Relaxed point defects in MgZn2S3 (Cmc21)

Each is one defect in a periodic cell, named by the atoms that it adds and removes. Nearby atoms may have rearranged, and its site needn't be the most stable one. Unless it was free, the lattice is the bulk crystal's, which may come from another functional.

One interstitial B atom (BMg12S36Zn24, charge -1), loosely relaxed in r2SCAN:
73
Lattice="-11.6438 0 0 -5.8219 10.0842 0 0 0 -12.6345" pbc="T T T"
Zn -7.743 1.14 -12.612
Zn -3.832 1.122 -12.596
Zn -13.842 4.556 -12.605
Mg -11.714 7.835 -12.596
S -6.017 9.256 -12.037
S -5.798 2.245 -11.917
S -11.706 5.495 -11.935
S -9.591 2.322 -11.81
S -2.037 2.319 -11.776
S -7.975 5.673 -11.813
S -13.718 9.026 -11.822
S -9.712 9.007 -11.82
S -4.931 6.48 -11.642
B -3.507 5.44 -11.368
Mg -5.67 8.658 -9.676
Zn -1.826 2.124 -9.456
Zn -9.661 2.19 -9.458
Mg -5.741 2.226 -9.458
Mg -11.592 5.501 -9.498
Zn -7.678 5.556 -9.475
Zn -9.639 8.925 -9.482
Zn -13.597 8.918 -9.448
Zn -3.496 5.369 -9.345
S -11.536 0.972 -8.798
S -11.601 7.851 -8.775
S -7.752 1.05 -8.689
S -3.752 1.028 -8.66
S -9.562 4.394 -8.671
S -5.723 4.52 -8.695
S -7.761 7.769 -8.699
S -15.342 7.682 -8.584
S -13.351 4.214 -8.426
Mg -11.581 1.082 -6.366
Zn -7.712 1.098 -6.358
Zn -7.714 7.809 -6.361
Zn -3.812 1.058 -6.327
Zn -9.616 4.45 -6.343
Mg -5.74 4.478 -6.286
Zn -15.434 7.809 -6.292
Mg -11.595 7.817 -6.331
Zn -13.47 4.393 -6.151
S -5.757 2.133 -5.579
S -5.77 8.85 -5.584
S -1.948 2.172 -5.466
S -9.578 2.25 -5.54
S -11.532 5.52 -5.511
S -7.764 5.62 -5.519
S -3.72 5.603 -5.467
S -13.571 9.001 -5.517
S -9.587 8.951 -5.512
Zn -9.624 2.262 -3.205
Zn -7.756 5.62 -3.188
Zn -13.548 9.005 -3.191
Zn -9.662 8.961 -3.165
Mg -5.821 8.97 -3.153
Mg -5.766 2.201 -3.139
Zn -1.938 2.233 -3.147
Mg -11.604 5.575 -3.082
Zn -3.799 5.604 -3.133
S -11.581 1.233 -2.477
S -5.787 4.554 -2.472
S -15.424 7.849 -2.422
S -7.809 7.796 -2.352
S -11.625 7.926 -2.412
S -7.787 1.092 -2.336
S -3.778 1.057 -2.317
S -13.613 4.414 -2.347
S -9.584 4.433 -2.35
Zn -15.687 8.227 -0.181
Mg -11.668 1.436 -0.058
Mg -5.95 4.567 -0.06
Zn -9.747 4.499 0
Zn -7.824 7.877 0.001

One interstitial B atom (BMg12S36Zn24, charge -3), loosely relaxed in r2SCAN:
73
Lattice="-11.6438 0 0 -5.8219 10.0842 0 0 0 -12.6345" pbc="T T T"
Mg -11.758 1.258 -12.533
S -5.867 2.006 -12.294
S -11.58 5.508 -12.004
S -7.758 5.633 -11.999
S -3.706 5.779 -11.996
S -5.814 8.957 -11.989
S -9.577 8.946 -11.896
S -13.611 8.964 -11.87
S -9.653 2.291 -11.843
S -2.145 2.405 -11.775
Mg -5.659 4.367 -11.643
Zn -3.45 3.169 -9.739
Mg -5.934 2.065 -9.601
Zn -7.274 5.284 -9.595
Mg -11.483 5.479 -9.544
Zn -3.997 5.791 -9.493
Zn -13.534 8.905 -9.516
Zn -9.524 8.866 -9.535
Mg -5.819 9.023 -9.506
Zn -9.724 2.194 -9.443
B -5.401 4.305 -9.342
S -11.708 1.243 -8.89
S -11.556 7.839 -8.864
S -3.855 0.935 -8.779
S -9.419 4.418 -8.752
S -7.695 7.639 -8.765
S -7.872 0.975 -8.698
S -13.549 4.609 -8.708
S -15.445 7.925 -8.692
S -5.58 3.517 -7.629
Mg -11.685 1.188 -6.514
Zn -4.043 1.307 -6.492
Zn -13.601 4.505 -6.43
Zn -9.586 4.469 -6.434
Zn -7.732 7.823 -6.442
Zn -15.503 7.856 -6.367
Mg -11.574 7.857 -6.419
Zn -7.68 1.159 -6.348
S -11.575 5.522 -5.686
S -9.577 9.032 -5.659
S -5.809 8.955 -5.659
S -9.646 2.266 -5.601
S -2.045 2.306 -5.609
S -13.607 8.966 -5.606
S -7.825 5.678 -5.524
S -3.719 5.721 -5.492
Mg -5.765 4.299 -5.394
S -5.851 1.796 -5.089
Zn -9.742 2.265 -3.272
Zn -1.957 2.29 -3.289
Mg -11.596 5.609 -3.263
Zn -13.576 8.979 -3.294
Zn -9.65 8.99 -3.345
Zn -7.786 5.654 -3.197
Zn -3.8 5.689 -3.177
Mg -5.827 9.032 -3.223
S -5.787 4.569 -2.707
Mg -5.837 2.137 -2.631
S -11.608 7.946 -2.516
S -7.993 1.019 -2.384
S -3.684 1.025 -2.379
S -11.678 1.26 -2.415
S -9.625 4.444 -2.424
S -13.594 4.477 -2.444
S -7.807 7.847 -2.438
S -15.46 7.889 -2.441
Zn -7.928 1.026 -0.069
Zn -3.763 1.05 -0.054
Zn -13.587 4.503 -0.109
Zn -9.598 4.466 -0.073
Mg -11.598 7.846 -0.057
Zn -7.719 7.804 -0.095
Zn -15.509 7.911 -0.113

One interstitial B atom (BMg12S36Zn24, charge -2, atomic moments summing to 0.4 μB), loosely relaxed in r2SCAN:
73
Lattice="-11.6438 0 0 -5.8219 10.0842 0 0 0 -12.6345" pbc="T T T"
Zn -7.745 1.139 -12.611
Zn -3.823 1.079 -12.565
Zn -9.695 4.512 -12.607
Zn -13.981 4.585 -12.62
Mg -11.734 7.797 -12.584
Zn -7.77 7.836 -12.617
Mg -5.615 4.585 -12.545
S -6.092 9.378 -12.084
S -11.701 5.455 -11.966
S -5.802 2.185 -11.932
S -9.594 2.314 -11.813
S -2.065 2.344 -11.77
S -7.87 5.616 -11.846
S -9.706 8.948 -11.829
S -13.697 9.041 -11.821
S -4.916 6.716 -11.582
B -3.671 5.393 -11.399
Mg -5.618 8.574 -9.782
Zn -1.813 2.095 -9.466
Zn -9.668 2.185 -9.46
Mg -5.736 2.24 -9.49
Mg -11.647 5.496 -9.537
Zn -7.699 5.556 -9.507
Zn -13.614 8.905 -9.451
Zn -9.629 8.908 -9.494
Zn -3.547 5.266 -9.413
S -11.525 0.926 -8.815
S -11.601 7.842 -8.782
S -3.762 1.018 -8.666
S -7.745 1.05 -8.688
S -9.597 4.405 -8.686
S -7.741 7.769 -8.706
S -5.799 4.498 -8.638
S -15.325 7.652 -8.56
S -13.373 4.194 -8.429
Mg -11.58 1.067 -6.387
Zn -7.7 1.109 -6.361
Zn -9.621 4.461 -6.359
Zn -7.705 7.799 -6.368
Zn -3.817 1.055 -6.334
Mg -5.755 4.475 -6.25
Zn -15.432 7.816 -6.295
Mg -11.598 7.812 -6.342
Zn -13.489 4.395 -6.156
S -9.582 2.255 -5.56
S -5.773 8.849 -5.569
S -5.75 2.129 -5.541
S -1.948 2.163 -5.478
S -11.544 5.517 -5.512
S -7.775 5.619 -5.491
S -3.729 5.609 -5.451
S -9.588 8.944 -5.516
S -13.563 9.007 -5.516
Zn -1.946 2.236 -3.157
Zn -9.61 2.281 -3.222
Zn -9.659 8.948 -3.164
Zn -13.548 9.012 -3.191
Mg -5.753 2.228 -3.089
Mg -11.6 5.57 -3.074
Zn -7.732 5.612 -3.146
Zn -3.809 5.609 -3.113
Mg -5.821 8.981 -3.131
S -11.574 1.259 -2.509
S -13.611 4.412 -2.358
S -5.771 4.57 -2.392
S -15.42 7.869 -2.417
S -11.629 7.923 -2.412
S -3.77 1.043 -2.31
S -7.786 1.101 -2.344
S -9.578 4.436 -2.347
S -7.804 7.794 -2.349
Zn -15.702 8.347 -0.178
Mg -11.695 1.533 -0.094

One interstitial B atom (BMg12S36Zn24, atomic moments summing to 0.6 μB), loosely relaxed in r2SCAN:
73
Lattice="-11.6438 0 0 -5.8219 10.0842 0 0 0 -12.6345" pbc="T T T"
Zn -7.731 1.101 -12.624
Zn -3.828 1.103 -12.622
Mg -11.668 7.839 -12.623
Zn -13.607 4.448 -12.516
S -5.948 9.155 -11.962
S -5.79 2.193 -11.903
S -11.616 5.514 -11.897
S -1.991 2.24 -11.777
S -9.569 2.295 -11.811
S -7.968 5.677 -11.816
S -13.68 8.99 -11.817
S -9.682 9.003 -11.816
S -4.866 6.3 -11.746
B -3.432 5.376 -11.484
Zn -9.637 2.228 -9.46
Mg -11.564 5.538 -9.458
Zn -7.698 5.58 -9.479
Zn -13.578 8.929 -9.451
Zn -9.64 8.938 -9.479
Mg -5.733 8.868 -9.528
Mg -5.752 2.199 -9.446
Zn -1.869 2.171 -9.447
Zn -3.659 5.459 -9.319
S -11.601 7.88 -8.756
S -7.769 1.05 -8.683
S -3.753 1.039 -8.653
S -11.554 1.113 -8.741
S -9.553 4.415 -8.653
S -5.74 4.519 -8.712
S -7.766 7.781 -8.694
S -15.387 7.725 -8.632
S -13.462 4.319 -8.526
Zn -7.724 1.093 -6.35
Zn -7.726 7.822 -6.354
Mg -11.585 1.118 -6.304
Zn -3.8 1.076 -6.316
Zn -9.618 4.458 -6.319
Mg -5.754 4.482 -6.272
Zn -15.437 7.806 -6.299
Mg -11.591 7.83 -6.31
Zn -13.508 4.424 -6.215
S -5.764 2.131 -5.606
S -5.768 8.861 -5.611
S -1.956 2.228 -5.466
S -9.57 2.264 -5.525
S -11.562 5.511 -5.54
S -7.772 5.638 -5.524
S -3.737 5.616 -5.467
S -13.586 8.995 -5.52
S -9.584 8.971 -5.509
Mg -5.778 2.18 -3.171
Zn -9.63 2.252 -3.197
Zn -7.775 5.626 -3.197
Zn -13.555 8.99 -3.192
Zn -9.657 8.965 -3.167
Mg -5.823 8.962 -3.18
Zn -1.945 2.259 -3.136
Mg -11.63 5.565 -3.103
Zn -3.816 5.597 -3.122
S -11.596 1.219 -2.478
S -5.811 4.531 -2.501
S -9.599 4.431 -2.361
S -15.436 7.84 -2.411
S -11.622 7.917 -2.429
S -7.792 1.078 -2.336
S -3.781 1.063 -2.327
S -13.635 4.429 -2.276
S -7.804 7.799 -2.348
Zn -15.625 8.224 -0.165
Mg -11.618 1.334 -0.055
Mg -6.093 4.437 -0.118
Zn -9.717 4.463 -0.026
Zn -7.813 7.878 -0.008

One interstitial B atom (BMg12S36Zn24, charge +2, atomic moments summing to 0.6 μB), loosely relaxed in r2SCAN:
73
Lattice="-11.6438 0 0 -5.8219 10.0842 0 0 0 -12.6345" pbc="T T T"
Zn -7.735 1.2 -12.622
Mg -5.744 4.528 -12.583
S -1.959 1.862 -11.903
S -5.747 2.199 -11.907
S -5.818 8.791 -11.881
S -9.653 2.271 -11.792
S -11.932 5.639 -11.84
S -7.806 5.63 -11.797
S -9.684 8.888 -11.806
S -13.662 9.12 -11.788
S -3.691 5.824 -11.73
B -13.649 5.131 -11.18
Zn -1.949 2.132 -9.59
Mg -5.811 2.214 -9.467
Zn -13.603 9.035 -9.455
Zn -9.681 8.994 -9.466
Zn -9.68 2.267 -9.447
S -13.682 4.514 -9.398
Zn -7.803 5.647 -9.447
Mg -11.52 5.706 -9.38
Mg -5.835 8.984 -9.442
Zn -4.082 5.786 -9.34
S -3.801 1.104 -8.677
S -11.643 1.237 -8.741
S -5.867 4.549 -8.723
S -7.834 7.824 -8.66
S -11.655 7.997 -8.71
S -7.825 1.127 -8.642
S -9.624 4.453 -8.64
S -15.453 7.903 -8.597
Mg -11.608 1.137 -6.307
Zn -7.771 1.149 -6.307
Zn -3.898 1.103 -6.345
Zn -9.644 4.467 -6.3
Mg -5.852 4.503 -6.278
Zn -7.789 7.83 -6.325
Zn -15.491 7.904 -6.263
Mg -11.662 7.931 -6.277
Zn -13.592 4.487 -5.746
S -5.811 2.183 -5.583
S -2.008 2.246 -5.554
S -11.621 5.563 -5.601
S -5.838 8.891 -5.597
S -9.631 2.301 -5.496
S -7.833 5.657 -5.471
S -3.846 5.679 -5.489
S -9.627 9.015 -5.521
S -13.652 9.056 -5.473
Zn -1.971 2.139 -3.213
Zn -9.674 2.257 -3.173
Mg -5.827 8.923 -3.17
Zn -9.691 8.967 -3.196
Mg -5.83 2.24 -3.147
Mg -11.625 5.623 -3.128
Zn -7.784 5.641 -3.137
Zn -3.92 5.65 -3.123
Zn -13.604 9.029 -3.148
S -11.626 1.18 -2.479
S -3.842 1.059 -2.377
S -13.658 4.387 -2.448
S -5.827 4.575 -2.382
S -11.658 7.94 -2.447
S -7.831 1.123 -2.315
S -9.649 4.456 -2.332
S -15.441 7.83 -2.346
S -7.843 7.821 -2.346
Zn -13.541 3.855 -0.274
Zn -3.937 0.939 -0.063
Mg -11.514 0.971 -0.069
Zn -9.443 4.328 -0.07
Zn -7.799 7.82 -0.028
Zn -15.453 7.981 -0.04
Mg -11.741 7.958 -0.03

One interstitial F atom (FMg12S36Zn24, charge +1), loosely relaxed in r2SCAN:
73
Lattice="-11.6438 0 0 -5.8219 10.0842 0 0 0 -12.6345" pbc="T T T"
Zn -7.742 7.843 -12.599
Zn -15.548 7.901 -12.626
Mg -11.631 7.865 -12.633
S -2.03 2.381 -12.035
S -5.816 2.177 -11.937
S -11.639 5.52 -11.928
S -9.65 2.253 -11.771
S -7.836 5.627 -11.815
S -3.83 5.695 -11.846
S -13.64 9.005 -11.835
S -9.623 9.009 -11.809
S -5.834 8.952 -11.794
Zn -1.923 2.835 -9.879
Zn -9.294 2.268 -9.51
Mg -5.683 2.256 -9.529
Zn -7.77 5.528 -9.482
Mg -11.598 5.584 -9.494
Zn -3.922 5.765 -9.52
Zn -9.676 8.73 -9.504
Zn -13.589 8.944 -9.512
Mg -5.846 9.16 -9.318
S -5.771 4.537 -8.758
S -1.709 0.96 -8.67
S -7.794 7.686 -8.664
S -15.482 7.896 -8.676
S -11.656 7.868 -8.735
S -7.597 1.038 -8.641
S -9.656 4.35 -8.65
S -13.688 4.646 -8.639
F -10.846 0.759 -8.452
S -3.783 0.843 -8.497
Mg -11.638 1.108 -6.623
Zn -7.761 1.095 -6.277
Zn -9.662 4.423 -6.286
Zn -13.611 4.462 -6.252
Mg -5.812 4.51 -6.3
Mg -11.646 7.848 -6.282
Zn -7.773 7.783 -6.327
Zn -15.503 7.853 -6.338
Zn -3.853 1.079 -6.069
S -5.834 8.918 -5.671
S -9.675 2.214 -5.568
S -5.816 2.179 -5.566
S -11.621 5.505 -5.617
S -1.949 2.265 -5.511
S -7.83 5.608 -5.487
S -3.817 5.666 -5.522
S -9.619 8.936 -5.46
S -13.648 8.993 -5.493
Zn -9.705 2.239 -3.215
Zn -1.952 2.275 -3.17
Mg -11.615 5.59 -3.176
Zn -3.888 5.674 -3.184
Mg -5.842 8.968 -3.22
Mg -5.829 2.23 -3.122
Zn -7.785 5.614 -3.139
Zn -9.67 8.938 -3.123
Zn -13.616 8.979 -3.148
S -7.848 1.094 -2.351
S -3.808 1.074 -2.376
S -11.649 1.202 -2.447
S -9.635 4.419 -2.351
S -13.661 4.497 -2.434
S -5.812 4.569 -2.444
S -11.651 7.914 -2.43
S -15.492 7.85 -2.339
S -7.804 7.802 -2.311
Zn -3.898 1.084 -0.053
Zn -13.624 4.614 -0.136
Mg -11.643 1.129 -0.029
Zn -7.791 1.098 -0.02
Zn -9.674 4.458 -0.018
Mg -5.821 4.531 -0.016

One interstitial F atom (FMg24S72Zn48, charge -1), relaxed in r2SCAN:
145
Lattice="11.6438 6.7228 -6.3172 11.6438 -6.7228 6.3172 0 -13.4456 -6.3172" pbc="T T T"
Zn 7.783 -7.824 -9.474
Zn 9.64 -4.462 -9.5
Zn 13.613 -4.496 -9.455
Mg 11.637 -1.16 -9.463
Mg 11.672 -7.869 -9.449
Zn 15.595 -7.888 -9.403
S 5.822 -8.883 -8.753
S 11.633 -5.526 -8.762
S 11.649 1.185 -8.762
S 9.648 -9 -8.66
S 7.824 -5.65 -8.65
S 9.629 -2.278 -8.654
S 13.662 -2.291 -8.668
S 13.683 -9.016 -8.642
S 17.526 -8.911 -8.578
S 15.475 -5.669 -8.643
Zn 15.35 -12.482 -6.423
Zn 3.865 -12.357 -6.287
Zn 19.401 -12.375 -6.333
Zn 7.784 -12.343 -6.294
Mg 11.623 -12.311 -6.309
Zn 9.719 -8.964 -6.317
Zn 13.71 -8.995 -6.29
Mg 5.843 -8.933 -6.31
Zn 15.556 -5.707 -6.293
Zn 7.791 -5.605 -6.323
Mg 11.657 -5.59 -6.319
Zn 9.69 -2.262 -6.323
Zn 13.615 -2.307 -6.328
Mg 11.644 1.124 -6.319
Mg 17.765 -9.148 -5.974
S 17.306 -11.561 -5.767
S 5.821 -11.272 -5.588
S 11.705 -7.93 -5.61
S 17.47 -4.533 -5.591
S 11.665 -1.215 -5.602
S 11.662 5.532 -5.58
S 2.021 -11.173 -5.484
S 9.638 -11.156 -5.507
S 13.625 -11.199 -5.503
S 21.266 -11.167 -5.534
S 15.598 -7.89 -5.454
S 3.844 -7.78 -5.511
S 7.855 -7.802 -5.499
S 19.617 -7.584 -5.548
S 5.848 -4.559 -5.548
S 9.654 -4.451 -5.493
S 13.686 -4.497 -5.508
S 7.862 -1.072 -5.468
S 15.453 -1.104 -5.53
S 9.644 2.265 -5.504
S 13.638 2.276 -5.509
F 18.802 -9.867 -4.351
Mg 17.636 -11.031 -3.334
Zn 9.722 -11.181 -3.166
Zn 13.667 -11.205 -3.151
Mg 11.649 -7.866 -3.168
Zn 19.363 -7.917 -3.211
Zn 3.862 -7.826 -3.165
Zn 7.792 -7.827 -3.159
Zn 1.968 -4.477 -3.161
Zn 9.682 -4.47 -3.154
Zn 13.6 -4.472 -3.164
Zn 21.319 -4.481 -3.156
Mg 11.631 -1.153 -3.158
Zn 15.5 -1.157 -3.196
Zn 19.431 -1.123 -3.156
Zn 9.677 2.257 -3.163
Zn 13.569 2.253 -3.169
Zn 7.781 -14.563 -3.088
Mg 11.667 -14.582 -3.141
Zn 15.516 -14.486 -3.149
Mg 5.817 -11.225 -3.146
Zn 15.492 -7.811 -3.109
Mg 5.822 -4.512 -3.113
Mg 17.493 -4.519 -3.142
Zn 3.854 -1.097 -3.106
Zn 7.783 -1.098 -3.136
Mg 5.82 2.224 -3.137
Mg 17.455 2.224 -3.046
S 7.852 -12.323 -2.381
S 15.583 -12.286 -2.385
S 11.677 -12.245 -2.429
S 5.827 -8.883 -2.446
S 11.641 -5.534 -2.436
S 13.632 -2.289 -2.351
S 5.825 -2.169 -2.407
S 17.466 -2.174 -2.43
S 15.398 1.033 -2.429
S 19.498 1.066 -2.366
S 11.622 1.181 -2.435
S 9.668 -15.718 -2.335
S 13.679 -15.705 -2.328
S 9.648 -8.99 -2.345
S 13.633 -9.004 -2.335
S 19.488 -5.664 -2.345
S 3.813 -5.646 -2.318
S 7.833 -5.64 -2.32
S 15.451 -5.604 -2.334
S 2.008 -2.29 -2.323
S 9.627 -2.281 -2.325
S 21.293 -2.285 -2.339
S 3.815 1.094 -2.314
S 7.829 1.091 -2.322
S 17.383 -8.774 -2.227
Zn 7.825 -12.194 -0.054
Mg 11.643 -19.016 0.023
Zn 9.701 -15.663 0.018
Zn 13.641 -15.699 0.019
Mg 11.669 -12.298 0.018
Zn 15.552 -12.307 -0.044
Zn 13.613 -8.974 0.005
Mg 5.826 -8.937 -0.002
Zn 9.71 -8.936 0
Zn 3.863 -5.615 0.028
Zn 7.778 -5.611 0.027
Mg 11.634 -5.582 0.008
Zn 15.507 -5.618 0.004
Zn 19.423 -5.619 -0.016
Zn 1.979 -2.252 0.021
Zn 9.663 -2.25 0.022
Zn 13.563 -2.308 -0.006
Zn 21.35 -2.264 0.002
Mg 5.831 -2.233 0.041
Mg 17.46 -2.22 0.02
Mg 17.456 -8.92 0.15
S 11.691 -14.636 0.732
S 11.662 -7.9 0.741
S 17.467 -4.565 0.736
S 11.632 -1.203 0.728
S 13.685 -11.164 0.814
S 9.694 -11.101 0.815
S 7.832 -7.807 0.815
S 5.82 -4.56 0.788
S 13.636 -4.476 0.832
S 9.635 -4.442 0.824
S 15.404 -1.166 0.819
S 19.496 -1.123 0.817
S 15.429 -7.785 0.879
S 3.836 -1.099 0.867
S 7.821 -1.082 0.861
Mg 11.653 -7.862 3.185
Zn 9.693 -4.461 3.17
Zn 13.605 -4.454 3.175
S 11.654 -5.523 3.895

One interstitial Na atom (Mg24NaS72Zn48, charge +1), relaxed in r2SCAN:
145
Lattice="11.6438 6.7228 -6.3172 11.6438 -6.7228 6.3172 0 -13.4456 -6.3172" pbc="T T T"
Mg 11.637 -7.858 -9.459
Zn 7.775 -7.825 -9.469
Zn 15.498 -7.849 -9.495
Zn 9.675 -4.465 -9.484
Zn 13.63 -4.53 -9.481
Mg 11.857 -1.268 -9.332
S 5.813 -8.885 -8.759
S 17.461 -8.897 -8.773
S 11.638 -5.509 -8.754
S 11.606 1.167 -8.791
S 9.627 -8.998 -8.672
S 13.646 -9.003 -8.669
S 15.474 -5.672 -8.658
S 7.83 -5.626 -8.661
S 9.633 -2.229 -8.713
S 13.807 -2.367 -8.598
Zn 3.865 -12.339 -6.327
Zn 7.779 -12.339 -6.335
Mg 11.634 -12.302 -6.334
Zn 15.488 -12.345 -6.323
Zn 19.412 -12.333 -6.322
Zn 9.676 -8.981 -6.333
Zn 13.587 -8.979 -6.329
Mg 17.397 -8.974 -6.344
Mg 5.824 -8.943 -6.316
Zn 7.781 -5.615 -6.319
Mg 11.635 -5.578 -6.306
Zn 15.492 -5.627 -6.319
Zn 13.64 -2.271 -6.255
Zn 9.678 -2.25 -6.338
Mg 11.64 1.15 -6.314
S 5.82 -11.28 -5.606
S 17.451 -11.288 -5.596
S 11.631 -7.917 -5.61
S 5.82 -4.571 -5.584
S 17.448 -4.549 -5.592
S 11.65 -1.197 -5.635
S 11.647 5.538 -5.586
S 2.008 -11.17 -5.499
S 9.628 -11.169 -5.515
S 13.64 -11.167 -5.514
S 21.274 -11.168 -5.504
S 3.813 -7.805 -5.499
S 7.831 -7.803 -5.515
S 15.437 -7.811 -5.496
S 19.407 -7.833 -5.503
S 13.649 -4.462 -5.488
S 9.629 -4.43 -5.519
S 7.831 -1.078 -5.527
S 15.471 -1.069 -5.485
S 9.628 2.283 -5.525
S 13.644 2.279 -5.51
Na 21.354 -6.72 -4.208
Zn 7.773 -14.559 -3.178
Mg 11.645 -14.596 -3.181
Zn 15.495 -14.56 -3.165
Mg 17.441 -11.277 -3.157
Mg 5.814 -11.228 -3.166
Zn 9.67 -11.184 -3.181
Zn 13.602 -11.193 -3.181
Mg 11.629 -7.858 -3.167
Zn 3.925 -7.822 -3.164
Zn 7.798 -7.823 -3.176
Zn 15.436 -7.822 -3.161
Zn 1.957 -4.471 -3.165
Zn 9.674 -4.462 -3.172
Zn 3.849 -1.103 -3.153
Zn 7.777 -1.105 -3.174
Mg 11.64 -1.144 -3.172
Zn 19.39 -1.064 -3.17
Mg 5.815 2.221 -3.157
Mg 17.449 2.218 -3.173
Zn 9.672 2.258 -3.172
Zn 13.596 2.251 -3.165
Zn 19.223 -7.926 -3.074
Mg 5.815 -4.51 -3.14
Zn 13.593 -4.475 -3.147
Mg 17.439 -4.492 -3.147
Zn 21.311 -4.267 -3.084
Zn 15.499 -1.101 -3.145
S 11.632 -12.257 -2.473
S 5.814 -2.165 -2.455
S 11.632 1.193 -2.465
S 9.634 -15.714 -2.352
S 7.826 -12.367 -2.356
S 17.348 -8.952 -2.381
S 5.857 -8.893 -2.439
S 7.831 -5.642 -2.351
S 19.476 -5.645 -2.378
S 11.629 -5.528 -2.439
S 9.629 -2.273 -2.369
S 13.646 -2.28 -2.353
S 17.466 -2.161 -2.431
S 7.823 1.084 -2.361
S 13.643 -15.72 -2.334
S 15.433 -12.375 -2.34
S 9.636 -9.003 -2.349
S 13.617 -9.011 -2.341
S 3.797 -5.647 -2.342
S 15.448 -5.644 -2.335
S 1.996 -2.288 -2.343
S 21.276 -2.161 -2.302
S 3.804 1.088 -2.348
S 15.45 1.087 -2.345
S 19.459 1.107 -2.342
Mg 11.704 -12.268 -0.061
Mg 11.646 -19.024 0.007
Zn 9.676 -15.739 -0.036
Zn 13.631 -15.714 -0.002
Zn 7.724 -12.316 -0.043
Zn 15.512 -12.341 -0.004
Zn 13.594 -8.962 -0.003
Mg 5.819 -8.931 0.003
Zn 9.676 -8.93 -0.021
Zn 3.857 -5.609 0
Zn 7.78 -5.605 -0.012
Mg 11.637 -5.566 0.004
Zn 15.5 -5.609 0.008
Zn 19.418 -5.609 -0.005
Zn 1.955 -2.253 0
Zn 9.676 -2.251 -0.026
Zn 13.594 -2.252 -0.012
Mg 5.819 -2.212 -0.008
Mg 17.455 -2.21 0.015
Mg 17.442 -8.951 0.072
Zn 21.319 -2.227 0.05
S 11.633 -7.909 0.721
S 5.817 -4.551 0.703
S 17.466 -4.552 0.71
S 11.633 -1.194 0.701
S 11.651 -14.634 0.772
S 13.665 -11.155 0.815
S 9.637 -11.149 0.817
S 7.824 -7.797 0.812
S 15.436 -7.796 0.823
S 9.628 -4.434 0.81
S 13.648 -4.437 0.812
S 3.807 -1.082 0.801
S 7.828 -1.082 0.804
S 15.443 -1.084 0.813
S 19.458 -1.067 0.823
Zn 9.672 -4.464 3.147
Mg 11.671 -7.824 3.159
Zn 13.604 -4.459 3.154
S 11.639 -5.502 3.883

One interstitial Al atom (AlMg12S36Zn24, charge +3), relaxed in r2SCAN:
73
Lattice="-11.6438 0 0 -5.8219 10.0842 0 0 0 -12.6345" pbc="T T T"
Mg -5.764 4.494 -12.603
S -5.779 2.148 -11.917
S -2.015 2.258 -11.901
S -11.688 5.549 -11.937
S -5.824 8.878 -11.91
S -9.626 8.999 -11.89
S -9.646 2.229 -11.828
S -7.784 5.64 -11.838
S -3.621 5.689 -11.73
S -13.595 8.647 -11.689
Al -13.221 6.54 -10.621
Zn -2.004 2.252 -9.585
Zn -9.714 8.966 -9.586
Zn -9.727 2.196 -9.498
Mg -5.828 2.186 -9.479
Zn -7.797 5.651 -9.521
Mg -5.949 8.991 -9.473
Zn -4.096 5.651 -9.36
Zn -13.799 9.1 -9.351
S -13.672 4.589 -8.852
S -11.822 7.761 -8.914
S -11.708 1.248 -8.779
S -3.83 1.055 -8.721
S -5.903 4.511 -8.74
S -7.927 7.795 -8.686
S -7.847 1.115 -8.635
S -9.464 4.322 -8.615
S -15.581 7.831 -8.647
Mg -11.48 5.433 -8.315
Zn -3.893 1.12 -6.372
Mg -11.675 1.15 -6.33
Zn -7.805 1.124 -6.277
Zn -9.479 4.357 -6.264
Zn -13.711 4.482 -6.326
Mg -5.866 4.494 -6.283
Zn -7.824 7.828 -6.348
Zn -15.591 7.856 -6.287
Mg -11.716 7.939 -6.279
S -11.622 5.509 -5.804
S -5.842 2.16 -5.614
S -2.045 2.307 -5.6
S -5.893 8.904 -5.632
S -9.673 9.015 -5.595
S -9.666 2.237 -5.458
S -3.859 5.663 -5.538
S -13.726 9.009 -5.537
S -7.814 5.674 -5.443
Zn -1.989 2.236 -3.25
Mg -11.627 5.542 -3.266
Zn -9.678 8.984 -3.257
Mg -5.836 2.221 -3.175
Zn -3.903 5.615 -3.193
Zn -13.647 8.947 -3.202
Mg -5.863 8.939 -3.193
Zn -9.714 2.23 -3.127
Zn -7.785 5.615 -3.102
S -11.654 7.885 -2.613
S -11.685 1.189 -2.483
S -13.656 4.445 -2.475
S -7.841 1.043 -2.351
S -3.828 1.071 -2.425
S -5.815 4.551 -2.397
S -15.489 7.799 -2.375
S -7.864 7.813 -2.369
S -9.663 4.435 -2.324
Zn -13.524 4.349 -0.2
Mg -11.512 7.859 -0.227
Mg -11.66 1.104 -0.062
Zn -3.842 1.082 -0.112
Zn -7.74 1.352 -0.105
Zn -7.767 7.833 -0.054
Zn -15.58 7.851 -0.084
Zn -9.555 4.405 -0.005
